Relaxed structures from a DFT study of the aqueous cleavage of the Ge-Si bond of Ge(SiH3)(OH)2-SiH3 (a cluster model of SiGe) by HF2⁻; 1 further explicit water

They can include metastable forms and fragments. Learned potentials proposed many of the starting structures.

The reactants' complex (2 F, 1 Ge, 11 H, 3 O and 2 Si atoms, charge -1, singlet), relaxed in B3LYP-D4 in a continuum of water:
19
pbc="F F F"
O 0.389 1.429 -1.117
Ge 0.982 0.286 0.169
O 1.371 -1.288 -0.663
Si -0.749 -0.09 1.802
Si 3.11 1.177 0.822
F -0.832 -2.802 -0.716
F -2.529 -1.68 -1.751
O -2.242 0.954 -1.767
H -0.56 1.265 -1.347
H 0.576 -1.871 -0.708
H -2.039 -0.391 1.138
H -0.357 -1.225 2.676
H -0.9 1.133 2.632
H 4 1.25 -0.365
H 2.927 2.537 1.389
H 3.723 0.295 1.847
H -1.679 -2.248 -1.23
H -2.816 1.298 -1.066
H -2.375 -0.027 -1.747

The products' complex (2 F, 1 Ge, 11 H, 3 O and 2 Si atoms, charge -1, singlet), relaxed in B3LYP-D4 in a continuum of water:
19
pbc="F F F"
O -0.695 1.286 -1.091
Ge -0.797 1.24 0.72
O -2.105 2.302 1.399
Si 0.456 -0.281 2.068
Si 2.261 -0.312 -1.738
F 0.384 2.691 0.802
F -2.177 -0.192 0.552
O -1.709 -2.278 -1.058
H -1.222 0.563 -1.464
H -2.918 1.779 1.473
H 0.687 -1.523 1.292
H -0.352 -0.596 3.273
H 1.757 0.299 2.482
H 2.341 0.38 -0.431
H 2.018 0.672 -2.82
H 1.175 -1.319 -1.713
H 3.55 -1.005 -1.993
H -0.776 -2.186 -1.301
H -1.877 -1.519 -0.451

An intermediate (2 F, 1 Ge, 11 H, 3 O and 2 Si atoms, charge -1, singlet), relaxed in B3LYP-D4 in a continuum of water:
19
pbc="F F F"
O -0.066 0.332 -2.21
Ge 0.144 0.166 -0.254
O -1.675 0.102 -0.052
Si 1.256 -1.949 -0.319
Si 1.125 2.3 0.199
F 0.339 -0.085 1.837
F -1.151 -1.43 -3.401
O -2.034 -0.03 2.876
H -0.478 1.17 -2.471
H -1.926 0.041 0.89
H 0.427 -2.948 0.405
H 1.488 -2.436 -1.704
H 2.57 -1.833 0.364
H 0.301 3.01 1.211
H 1.219 3.15 -1.019
H 2.494 2.107 0.744
H -0.684 -0.654 -2.877
H -2.275 -0.925 3.158
H -1.075 -0.088 2.623

An intermediate (2 F, 1 Ge, 11 H, 3 O and 2 Si atoms, charge -1, singlet), relaxed in B3LYP-D4 in a continuum of water:
19
pbc="F F F"
O -1.58 -1.15 -1.375
Ge -0.563 -1.105 0.079
O -0.431 0.591 0.664
Si 1.49 -2.314 -0.097
Si 2.653 1.36 0.943
F -1.61 -1.819 1.355
F -2.044 2.329 0.248
O -3.602 0.676 -1.301
H -3.777 1.06 -2.175
H 0.579 0.891 0.768
H 2.358 -1.572 -1.035
H 2.07 -2.384 1.261
H 1.162 -3.663 -0.614
H 3.629 0.328 1.489
H 3.063 2.531 1.826
H 3.433 1.75 -0.306
H -1.348 1.599 0.427
H -3.156 1.387 -0.795
H -2.328 -0.495 -1.364

An intermediate (2 F, 1 Ge, 11 H, 3 O and 2 Si atoms, charge -1, singlet), relaxed in B3LYP-D4 in a continuum of water:
19
pbc="F F F"
O 0.062 -1.49 -0.308
Ge 0.496 0.884 -0.311
O 0.953 0.513 1.424
Si -1.871 1.026 -0.655
Si 2.191 0.2 -1.864
F 0.923 2.7 -0.171
F -1.401 -2.537 1.388
O -0.987 -0.617 3.101
H -0.242 -1.826 -1.165
H -1.202 -1.384 2.502
H -2.569 0.412 0.5
H -2.289 2.444 -0.794
H -2.212 0.287 -1.896
H 2.84 1.386 -2.476
H 1.578 -0.632 -2.93
H 3.205 -0.599 -1.132
H 1.391 1.29 1.808
H -0.305 -0.135 2.585
H -0.561 -1.924 0.394
